Relaxed surfaces of Zr7N8 (P-1)

Miller indices refer to the conventional cell with roughly a = 5.6 Å, b = 5.6 Å, c = 6.5 Å, alpha = 90.0°, beta = 106.9°, gamma = 99.7°. A slab's termination, or an adsorbate's site, needn't be the most stable one. Unless it was free, the lattice is the bulk crystal's, which may come from another functional.

A (1-12) slab with N added as an adsorbate (N33Zr28), relaxed in RPBE with the first 30 atoms held:
61
Lattice="7.2486 0 0 -1.435 11.6438 0 0 0 22.1041" pbc="T T F"
N 1.413 10.194 6.178
N 2.906 5.876 6.343
N -0.011 7.281 6.348
N 4.175 1.386 6.427
N 1.64 3.009 6.363
Zr 3.747 3.539 6.443
N 5.766 4.56 6.362
Zr 0.685 5.037 6.435
Zr 5.033 6.587 6.394
N 4.312 8.772 6.36
N 5.807 11.478 6.441
Zr 2.074 0.704 6.478
Zr 2.144 8.096 6.513
Zr -0.704 9.47 6.539
Zr 3.62 10.989 6.513
N 5.045 6.578 8.481
N 2.131 0.805 8.572
Zr 1.334 2.932 8.584
N 3.63 3.619 8.574
N 0.722 5.121 8.574
N 2.154 7.951 8.61
N -0.803 9.428 8.632
N 3.664 10.954 8.609
Zr 0.025 0.056 8.714
Zr 4.335 1.448 8.675
Zr 5.823 4.356 8.69
Zr 2.917 5.795 8.706
Zr -0.02 7.291 8.724
Zr 4.258 8.749 8.725
N 6.484 2.185 8.751
N 1.451 2.92 10.836
Zr 2.116 0.755 10.944
Zr 3.597 3.649 10.945
Zr 0.645 5.067 10.885
Zr 2.231 8.016 10.871
Zr -0.743 9.455 10.867
Zr 3.593 10.975 10.906
N 4.279 1.491 11.041
N 5.784 4.322 11.022
N 2.818 5.799 10.998
N 0.05 7.335 10.975
N 4.334 8.802 10.981
Zr 6.554 2.174 11.074
N 1.447 10.176 11.115
N 5.792 11.621 11.055
Zr 5.815 4.546 13.128
Zr 2.828 5.764 13.092
Zr -0.032 7.317 13.062
Zr 4.347 8.658 13.076
N 2.188 0.547 13.231
N 6.415 2.149 13.152
N 3.763 3.717 13.184
N 0.68 5.272 13.167
N 2.174 7.968 13.233
Zr 1.469 10.162 13.201
N 3.577 10.83 13.214
Zr 7.227 0.036 13.276
Zr 4.204 1.558 13.275
N -0.753 9.493 13.256
N 5.088 6.562 13.417
N 6.12 1.663 14.411
